Relaxed structures: Al0.0625Ga0.9375As/In0.0625Ga0.9375As0.625Sb0.375 on GaAs(001)

Each layer is strained to the substrate's lattice, and an alloy is one quasirandom cell.

A superlattice of the two layers (Al2As37Ga44In2Sb11), relaxed in r2SCAN:
96
Lattice="7.9917 0 0 0 7.9917 0 0 0 35.0339" pbc="T T T"
Ga 4.026 0.064 0.716
Al 7.968 0.006 0.81
Ga 4.028 3.926 0.77
Ga 7.963 3.992 0.785
As 2.023 0.015 2.139
As 2.004 3.981 2.147
As 5.974 0.013 2.194
As 5.991 3.982 2.208
Ga 2.019 5.993 3.545
Ga 1.999 1.998 3.575
Ga 5.992 1.996 3.609
Ga 5.979 5.995 3.584
As 0.008 1.995 4.986
As 3.988 2 4.992
As 0.012 5.996 4.953
As 3.99 5.993 4.987
Ga 3.993 0 6.388
Ga 0.004 4.002 6.373
Ga 3.993 3.997 6.39
Ga 0.004 7.985 6.373
As 1.995 3.998 7.786
As 5.998 3.998 7.786
As 1.993 7.99 7.782
As 6 7.99 7.781
Ga 1.994 1.997 9.182
Ga 5.999 1.996 9.19
Ga 1.993 5.996 9.183
Ga 5.999 5.996 9.191
As 0.007 1.993 10.598
As 3.99 1.989 10.583
As 0.007 5.999 10.599
As 3.99 6.004 10.577
Al 0.013 0 12.008
Ga 0.009 3.996 11.994
Ga 3.986 4.001 11.958
Ga 3.987 7.988 12.002
As 5.973 4.001 13.349
As 2.02 4.001 13.396
As 2 7.988 13.438
As 5.995 7.987 13.385
Ga 2.026 2.017 14.823
Ga 5.97 2.014 14.751
Ga 2.011 5.975 14.841
Ga 5.987 5.977 14.771
As 7.958 2.085 16.13
As 4.035 2 16.232
As 7.96 5.904 16.186
As 4.035 5.992 16.234
Ga 4.073 3.997 17.643
Ga 4.068 7.99 17.643
In 7.898 0.028 17.668
Ga 7.891 3.963 17.654
Sb 1.996 3.963 19.174
As 5.972 3.974 19.163
Sb 2.088 0.022 19.272
As 5.88 0.02 19.254
Ga 5.966 5.973 20.582
Ga 5.909 2.015 20.669
Ga 1.993 5.959 20.766
Ga 2.107 2.023 20.863
As 4.054 2.014 22.268
Sb 7.96 2.004 22.282
Sb 4.028 5.978 22.285
Sb 7.933 5.995 22.279
Ga 4.012 0.104 23.775
Ga 4.016 3.893 23.784
Ga 7.98 0.005 23.9
Ga 7.977 3.998 23.906
As 2.039 0.036 25.249
As 2.05 3.967 25.233
As 5.945 3.967 25.245
As 5.956 0.035 25.252
Ga 2.121 5.987 26.617
Ga 5.888 5.991 26.589
Ga 2.026 2.013 26.713
Ga 5.972 2.009 26.682
As 7.97 2.081 28.05
As 4.023 1.994 28.142
Sb 7.98 5.924 28.08
As 4.029 5.998 28.135
Ga 4.06 3.994 29.546
Ga 4.054 0 29.562
In 7.902 0.118 29.691
Ga 7.891 3.884 29.654
Sb 2.019 3.94 31.132
As 5.937 3.949 31.103
As 5.842 0.029 31.209
Sb 2.115 0.037 31.25
Ga 5.955 5.959 32.507
Ga 5.868 2.016 32.639
Ga 1.992 5.949 32.71
Ga 2.154 2.03 32.855
Sb 7.954 1.996 34.197
Sb 4.033 5.961 34.232
Sb 7.918 5.997 34.2
As 4.069 2.022 34.304
